Relaxed structures: Al0.1875Ga0.8125N/In0.125Ga0.875N on Al0.1875Ga0.8125N(10−10)

Each layer is strained to the substrate's lattice, and an alloy is one quasirandom cell.

Bulk In0.125Ga0.875N, strained in its (10-10) plane (In0.125Ga0.875N), relaxed in r2SCAN+rVV10:
{"group": "Cm", "cell": {"a": 11.337, "b": 6.334, "c": 10.284, "beta": 90.0}, "sites": [["Ga", "2a", 0.1649, 0, 0.6278], ["Ga", "2a", 0.1659, 0.5, 0.1238], ["Ga", "2a", 0.1677, 0.5, 0.623], ["Ga", "2a", 0.332, 0.5, 0.8745], ["Ga", "2a", 0.3341, 0.5, 0.3717], ["Ga", "2a", 0.3348, 0, 0.87], ["Ga", "4b", 0.0816, 0.2513, 0.3771], ["Ga", "4b", 0.0824, 0.2537, 0.8706], ["Ga", "4b", 0.4169, 0.2534, 0.6276], ["Ga", "4b", 0.4187, 0.2516, 0.1196], ["In", "2a", 0.1672, 0, 0.1204], ["In", "2a", 0.3346, 0, 0.3777], ["N", "2a", 0.1583, 0, 0.3241], ["N", "2a", 0.1674, 0, 0.8171], ["N", "2a", 0.1681, 0.5, 0.3144], ["N", "2a", 0.1694, 0.5, 0.8107], ["N", "2a", 0.3303, 0.5, 0.063], ["N", "2a", 0.3314, 0, 0.5821], ["N", "2a", 0.3319, 0.5, 0.5616], ["N", "2a", 0.3426, 0, 0.0583], ["N", "4b", 0.0774, 0.2666, 0.0565], ["N", "4b", 0.0807, 0.251, 0.5664], ["N", "4b", 0.418, 0.2533, 0.8146], ["N", "4b", 0.424, 0.2646, 0.3074]]}

A superlattice of the two layers (6 Al, 54 Ga, 4 In and 64 N atoms), relaxed in r2SCAN:
128
Lattice="10.284 0 0 0 6.334 0 0 0 22.3016" pbc="T T T"
Ga 3.813 1.566 0.941
N 5.768 1.581 0.867
Ga 9.003 1.58 0.9
Ga 3.813 4.769 0.941
N 5.768 4.753 0.867
Ga 9.003 4.754 0.9
N 0.672 1.573 0.984
N 0.672 4.761 0.984
Ga 6.409 0 1.803
N 8.351 0 1.814
Al 1.273 3.167 1.831
Ga 6.395 3.167 1.803
N 8.344 3.167 1.805
Al 1.263 0 1.853
N 3.15 0 1.867
N 3.173 3.167 1.87
N 0.654 0 3.631
N 5.783 0 3.639
Ga 8.988 0 3.649
N 0.655 3.167 3.614
Al 3.826 3.167 3.649
N 5.722 3.167 3.634
Ga 8.992 3.167 3.64
Ga 3.837 0 3.669
Ga 1.279 1.586 4.565
N 3.231 1.621 4.554
Ga 6.403 1.591 4.56
N 8.356 1.587 4.567
Ga 1.279 4.748 4.565
N 3.231 4.713 4.554
Ga 6.403 4.743 4.56
N 8.356 4.747 4.567
N 0.682 1.577 6.425
Ga 3.823 1.582 6.405
N 5.773 1.582 6.399
Ga 9.003 1.581 6.4
N 0.682 4.757 6.425
Ga 3.823 4.752 6.405
N 5.773 4.752 6.399
Ga 9.003 4.753 6.4
Al 1.276 0 7.304
Ga 6.405 0 7.329
N 8.354 0 7.323
Al 1.266 3.167 7.279
N 3.153 3.167 7.301
Ga 6.417 3.167 7.313
N 8.36 3.167 7.311
N 3.175 0 7.356
N 0.659 3.167 9.046
N 0.664 0 9.091
Al 3.826 0 9.139
Ga 3.837 3.167 9.115
N 5.783 3.167 9.147
Ga 8.997 3.167 9.145
N 5.722 0 9.157
Ga 9.001 0 9.156
Ga 1.282 1.605 10.012
N 3.239 1.562 10.03
Ga 1.282 4.729 10.012
N 3.239 4.772 10.03
Ga 6.41 1.58 10.07
N 8.352 1.584 10.072
N 8.352 4.75 10.072
Ga 6.41 4.754 10.07
N 0.601 1.704 11.81
N 0.601 4.63 11.81
Ga 3.889 1.611 11.866
N 5.832 1.592 11.931
Ga 8.966 1.614 11.915
Ga 3.889 4.723 11.866
N 5.832 4.742 11.931
Ga 8.966 4.72 11.915
N 3.327 0 12.704
In 1.232 0 12.832
Ga 1.283 3.167 12.845
Ga 6.473 0 12.857
N 8.427 0 12.874
N 3.241 3.167 12.87
Ga 6.421 3.167 12.898
N 8.354 3.167 12.908
In 3.88 0 14.717
N 5.986 0 14.735
N 0.66 3.167 14.711
N 5.789 3.167 14.749
Ga 9.006 3.167 14.743
N 0.623 0 14.84
Ga 8.968 0 14.768
Ga 3.837 3.167 14.752
Ga 1.247 1.595 15.715
Ga 6.463 1.601 15.699
N 8.389 1.601 15.709
Ga 1.247 4.739 15.715
Ga 6.463 4.733 15.7
N 8.389 4.733 15.709
N 3.177 1.67 15.762
N 3.177 4.664 15.762
N 0.599 1.487 17.52
N 5.831 1.579 17.549
N 0.599 4.847 17.52
N 5.831 4.755 17.549
Ga 3.885 1.578 17.555
Ga 8.97 1.562 17.566
Ga 3.885 4.756 17.555
Ga 8.97 4.772 17.566
N 3.337 3.167 18.436
Ga 1.285 0 18.518
N 3.243 0 18.533
Ga 6.415 0 18.522
N 8.347 0 18.539
Ga 6.467 3.167 18.497
N 8.419 3.167 18.529
In 1.242 3.167 18.573
N 0.649 0 20.382
Ga 3.835 0 20.411
N 5.787 0 20.375
Ga 8.996 0 20.375
In 3.889 3.167 20.443
N 5.993 3.167 20.379
Ga 8.954 3.167 20.427
N 0.608 3.167 20.586
Ga 6.455 1.559 21.341
Ga 6.455 4.775 21.341
Ga 1.237 1.547 21.419
N 3.162 1.479 21.433
N 8.389 1.559 21.355
Ga 1.237 4.787 21.419
N 8.389 4.775 21.355
N 3.162 4.855 21.433
